Relaxed surfaces of Ag3VO4 (C2/c)

Miller indices refer to the conventional cell with roughly a = 10.1 Å, b = 5.0 Å, c = 10.2 Å, beta = 115.5°. A slab's termination, or an adsorbate's site, needn't be the most stable one. Unless it was free, the lattice is the bulk crystal's, which may come from another functional.

A (11-1) slab (36 Ag, 48 O and 12 V atoms), relaxed in r2SCAN:
96
Lattice="9.5533 0 0 0.6488 11.2247 0 0 0 27.492" pbc="T T F"
O 8.547 8.985 7.356
O 8.31 2.91 7.587
Ag 5.265 1.385 7.684
O 6.108 10.39 7.678
O 5.606 3.534 7.874
Ag 0.894 8.651 8.088
Ag 0.704 2.751 8.242
V 7.567 9.807 8.445
V 7.205 3.752 8.535
O 7.71 5.412 8.663
O 2.87 8.491 8.72
O 2.697 2.564 8.842
Ag 4.028 4.62 8.908
Ag 4.385 10.382 8.961
O 8.387 11.22 9.021
Ag 9.776 5.727 9.283
Ag 0.192 0.073 9.613
O 2.387 5.835 9.711
Ag 6.185 6.517 9.716
O 7.252 8.767 9.83
O 7.151 3.064 10.149
V 2.918 7.47 10.112
O 2.236 0.108 10.237
Ag 6.116 0.861 10.284
V 2.738 1.794 10.392
O 4.515 7.471 10.736
Ag 9.273 8.448 10.735
Ag 9.164 2.826 10.896
O 4.308 1.876 11.034
O 1.873 8.083 11.316
O 1.692 2.576 11.506
Ag 5.586 3.975 11.461
Ag 5.807 9.425 11.495
O 9.462 5.163 11.737
O 9.783 10.52 12.002
O 6.872 5.975 12.144
Ag 1.982 5.031 12.24
O 6.505 0.013 12.457
Ag 2.322 10.382 12.489
O 4.025 4.822 12.835
V 8.433 5.98 12.835
O 8.995 7.615 13.032
V 8.108 0.154 13.057
O 8.611 1.814 13.074
O 4.392 10.313 13.1
Ag 5.286 6.962 13.197
Ag 4.987 1.214 13.441
Ag 1.3 2.138 13.746
Ag 1.625 7.751 13.746
Ag 7.167 3.062 14.051
Ag 7.517 8.539 14.295
O 3.543 2.463 14.418
V 4.046 4.122 14.435
O 8.411 5.189 14.392
O 3.808 7.886 14.46
V 4.369 9.521 14.657
O 8.778 10.679 14.657
O 5.649 4.263 15.035
Ag 0.927 5.119 15.003
O 5.931 9.526 15.348
Ag 1.268 10.47 15.252
O 3.02 4.981 15.49
O 3.341 10.338 15.755
Ag 6.568 0.301 16.031
O 0.909 1.701 15.986
Ag 6.996 6.076 15.997
O 1.377 7.418 16.176
O 7.846 2.4 16.458
Ag 2.99 1.45 16.596
Ag 3.53 7.053 16.757
O 8.287 8.03 16.756
V 9.416 2.483 17.1
Ag 6.038 3.415 17.208
O 5.003 1.213 17.343
O 0.365 4.169 17.255
V 9.885 8.031 17.38
O 5.551 6.734 17.662
Ag 6.618 8.984 17.776
O 0.863 9.666 17.781
Ag 2.409 4.204 17.879
Ag 3.027 9.774 18.209
O 4.416 4.281 18.471
Ag 8.418 5.119 18.531
Ag 8.775 10.881 18.584
O 9.457 1.713 18.65
O 9.933 7.011 18.772
O 5.093 10.089 18.829
V 4.949 0.525 18.957
V 5.236 5.694 19.047
Ag 1.897 1.526 19.25
Ag 2.355 6.851 19.404
O 6.548 0.742 19.618
Ag 6.889 2.891 19.808
O 6.695 5.111 19.814
O 3.844 1.366 19.905
O 4.256 6.516 20.136

A (11-1) slab (18 Ag, 24 O and 6 V atoms), relaxed in r2SCAN with the first 19 atoms held:
48
Lattice="5.6217 0 0 -0.5513 9.5374 0 0 0 27.3784" pbc="T T F"
O 2.904 1.528 11.477
Ag 1.43 5.356 11.591
O -0.043 9.184 11.704
O 5.078 6.489 12.182
Ag 0.564 1.711 12.412
V 4.88 8.075 12.818
O 3.202 8.472 12.995
O 0.593 3.742 13.138
Ag 4.07 4.931 13.332
Ag 3.412 1.175 13.746
Ag 2.203 6.956 14.16
O 0.058 8.144 14.354
O 3.071 3.415 14.497
V 1.393 3.812 14.674
Ag 0.639 0.639 15.08
O 1.195 5.398 15.31
O 0.694 2.703 15.788
Ag 4.842 6.531 15.901
O 3.92 0.822 16.015
O 2.107 8.079 7.447
O 1.344 5.384 7.762
Ag 3.444 4.543 7.863
Ag 2.644 0.477 8.173
V 1.311 6.993 8.458
O -0.319 7.531 8.716
O 2.602 2.484 8.792
Ag 0.428 3.807 8.861
Ag 5.427 0.014 9.391
O 5.193 2.153 9.941
Ag 4.394 5.982 9.986
O 2.134 6.912 9.996
V 3.522 2.581 10.289
Ag 2.226 8.933 10.833
O 3.4 4.174 10.888
O 2.857 7.697 16.564
Ag 4.019 2.901 16.713
V 2.723 9.284 17.204
O 4.128 4.932 17.4
O 1.587 0.175 17.483
Ag 2.002 6.014 17.695
Ag 1.407 2.284 18.137
Ag 0.072 8.059 18.495
O 3.632 9.411 18.644
O 1.029 4.33 18.65
V 5.01 4.865 18.947
Ag 4.198 1.838 19.344
O 5.004 6.425 19.578
O 4.246 3.777 19.996

A (10-1) slab (36 Ag, 48 O and 12 V atoms), relaxed in r2SCAN with the first 36 atoms held:
96
Lattice="9.9689 0 0 0 10.8014 0 0 0 27.4384" pbc="T T F"
Ag 0 0 11.573
Ag 4.984 0 11.573
Ag 2.492 5.401 11.573
Ag 7.477 5.401 11.573
O 3.656 1.818 12.365
O 8.64 1.818 12.365
O 3.821 7.218 12.365
O 8.805 7.218 12.365
Ag 4.749 3.626 12.803
Ag 9.733 3.626 12.803
Ag 2.728 9.027 12.803
Ag 7.712 9.027 12.803
O 1.654 0.073 13.243
O 6.638 0.073 13.243
O 0.838 5.474 13.243
O 5.823 5.474 13.243
V 2.665 1.381 13.719
V 7.649 1.381 13.719
V 4.812 6.782 13.719
V 9.796 6.782 13.719
O 1.654 2.688 14.195
O 6.638 2.688 14.195
O 0.838 8.089 14.195
O 5.823 8.089 14.195
Ag 2.728 4.537 14.635
Ag 7.712 4.537 14.635
Ag 4.749 9.937 14.635
Ag 9.733 9.937 14.635
O 3.656 0.944 15.073
O 8.64 0.944 15.073
O 3.821 6.345 15.073
O 8.805 6.345 15.073
Ag 0 2.762 15.866
Ag 4.984 2.762 15.866
Ag 2.492 8.162 15.866
Ag 7.477 8.162 15.866
Ag 7.505 3.196 7.939
O 5.884 4.554 7.927
Ag 9.941 8.597 7.938
O 1.593 9.955 7.928
O 1.159 4.746 8.107
O 6.317 10.146 8.106
Ag 0.403 0.837 8.423
Ag 7.073 6.238 8.422
Ag 5.199 1.032 8.542
Ag 2.278 6.433 8.542
O 9.367 2.658 8.73
O 8.08 8.058 8.728
O 4.049 2.73 9
O 3.427 8.131 9.001
V 0.223 4.097 9.341
V 7.253 9.497 9.339
V 5.046 4.042 9.391
V 2.43 9.443 9.392
O 4.095 5.35 9.947
O 9.06 5.294 9.875
O 8.385 10.694 9.873
O 3.381 10.751 9.949
Ag 7.268 1.749 10.398
Ag 2.266 1.815 10.362
Ag 0.208 7.152 10.396
Ag 5.211 7.214 10.364
O 6.136 3.61 10.685
O 1.165 3.65 10.725
O 1.34 9.011 10.687
O 6.313 9.05 10.724
O 1.336 4.511 16.742
O 6.283 4.579 16.71
O 1.156 9.911 16.74
O 6.179 9.981 16.711
Ag 2.275 0.956 17.014
Ag 0.218 6.358 17.016
Ag 7.315 1 17.157
Ag 5.146 6.401 17.155
O 3.382 2.811 17.479
O 9.079 8.212 17.478
O 8.38 2.918 17.575
O 4.082 8.319 17.575
V 2.39 4.074 18.058
V 7.279 4.164 18.066
V 0.103 9.475 18.057
V 5.183 9.565 18.067
O 9.145 0.022 18.504
O 3.318 5.423 18.505
O 4.268 0.185 18.584
O 8.193 5.586 18.582
Ag 0.316 1.752 18.935
Ag 2.178 7.153 18.935
Ag 5.292 1.968 18.955
Ag 7.168 7.368 18.954
O 6.38 3.66 19.387
O 6.081 9.06 19.388
O 1.516 3.445 19.462
Ag 9.943 4.897 19.517
O 0.976 8.845 19.46
Ag 2.517 10.298 19.516

A (31-2) slab (24 Ag, 32 O and 8 V atoms), relaxed in r2SCAN:
64
Lattice="9.0163 0 0 -1.7215 9.3969 0 0 0 26.3987" pbc="T T F"
O 6.899 3.294 7.405
O 4.116 0.119 8.358
O 2.133 6.712 8.689
O -0.2 8.539 8.664
V 7.013 3.543 8.979
Ag 7.582 6.827 9.022
V 1.46 8.27 9.093
Ag 0.822 1.308 9.154
Ag 3.676 2.058 9.214
Ag 0.895 5.02 9.175
Ag 4.225 6 9.203
Ag 4.4 9.334 9.282
O 6.29 5.163 9.367
O -0.29 3.281 9.48
O 6.084 2.302 9.778
O 3.02 3.924 10.019
O 1.614 8.379 10.811
O 0.22 0.64 11.389
O 4.965 8.89 11.352
O 7.252 7.26 11.515
Ag 2.692 0.842 11.658
V 2.97 4.055 11.746
Ag 5.88 5.545 11.825
Ag 0.269 6.475 11.838
Ag 3.583 7.278 11.768
Ag 5.666 1.804 11.885
Ag -0.474 2.617 11.945
V 6.568 8.759 12.009
O 2.264 5.577 12.181
O 2.032 2.781 12.437
O 4.541 3.955 12.422
O 7.915 4.531 12.67
O 6.512 8.819 13.729
O 5.1 1.172 13.962
O 0.869 9.395 13.977
O 3.147 7.773 14.218
V 7.859 4.591 14.389
Ag 7.605 1.336 14.454
Ag 1.466 2.149 14.514
Ag 1.827 6.072 14.63
Ag 5.141 6.875 14.561
Ag -0.469 7.805 14.574
Ag 4.44 3.111 14.741
V 2.44 9.296 14.653
O 7.174 6.091 14.884
O 6.912 3.314 15.009
O 0.446 4.46 15.047
O 3.796 4.971 15.587
O 4.112 0.029 16.38
O 1.048 1.651 16.62
O 7.421 0.672 16.919
O -0.88 8.188 17.032
Ag 1.01 4.016 17.117
Ag 3.456 1.895 17.184
Ag 6.31 2.645 17.244
Ag 1.186 7.35 17.196
Ag 4.515 8.33 17.223
V 3.95 5.08 17.306
V 0.119 0.41 17.42
Ag 6.845 6.523 17.377
O 5.61 4.811 17.735
O 3.277 6.638 17.709
O 3.016 3.835 18.041
O 0.233 0.659 18.993

A (11-2) slab (18 Ag, 24 O and 6 V atoms), relaxed in r2SCAN:
48
Lattice="5.6217 0 0 -2.761 11.547 0 0 0 25.254" pbc="T T F"
O 2.276 2.018 7.689
Ag -0.213 11.523 7.797
O 0.169 9.516 7.888
Ag 0.643 3.661 8.356
O 4.867 2.048 8.751
O 3.091 4.402 8.819
V 3.263 2.688 8.929
Ag 1.644 6.064 9.129
O -0.309 7.081 9.122
Ag 2.601 11.375 9.07
V -0.617 8.793 9.193
O 3.316 9.23 9.17
O 2.71 2.175 10.482
Ag 4.163 6.025 10.638
O 0.073 9.371 10.693
Ag -0.075 11.532 10.696
Ag 2.314 8.31 10.845
O 0.574 4.798 11.116
Ag 0.382 2.668 11.191
O 0.304 0.515 11.321
O 3.157 5.057 12.297
V 1.483 5.478 12.43
O 1.295 7.181 12.42
Ag 3.412 2.699 12.627
Ag -0.779 8.473 12.627
O 2.768 9.764 12.834
V 2.579 11.467 12.824
O 3.667 0.341 12.957
O 0.898 4.883 13.933
O 0.628 0.6 14.138
Ag 0.82 2.73 14.063
Ag 1.748 8.635 14.409
Ag 4.138 5.414 14.558
O -1.632 7.574 14.561
Ag -0.1 10.92 14.616
O 4.114 3.223 14.772
O 0.747 7.715 16.084
V -0.941 8.152 16.061
O -1.249 9.864 16.132
Ag 2.419 10.881 16.125
Ag 1.462 5.57 16.184
V 3.561 2.71 16.325
O 3.733 0.997 16.435
O 1.957 3.351 16.503
Ag 0.559 1.737 16.898
O -1.727 7.43 17.366
Ag 4.276 5.422 17.457
O 4.548 3.38 17.565
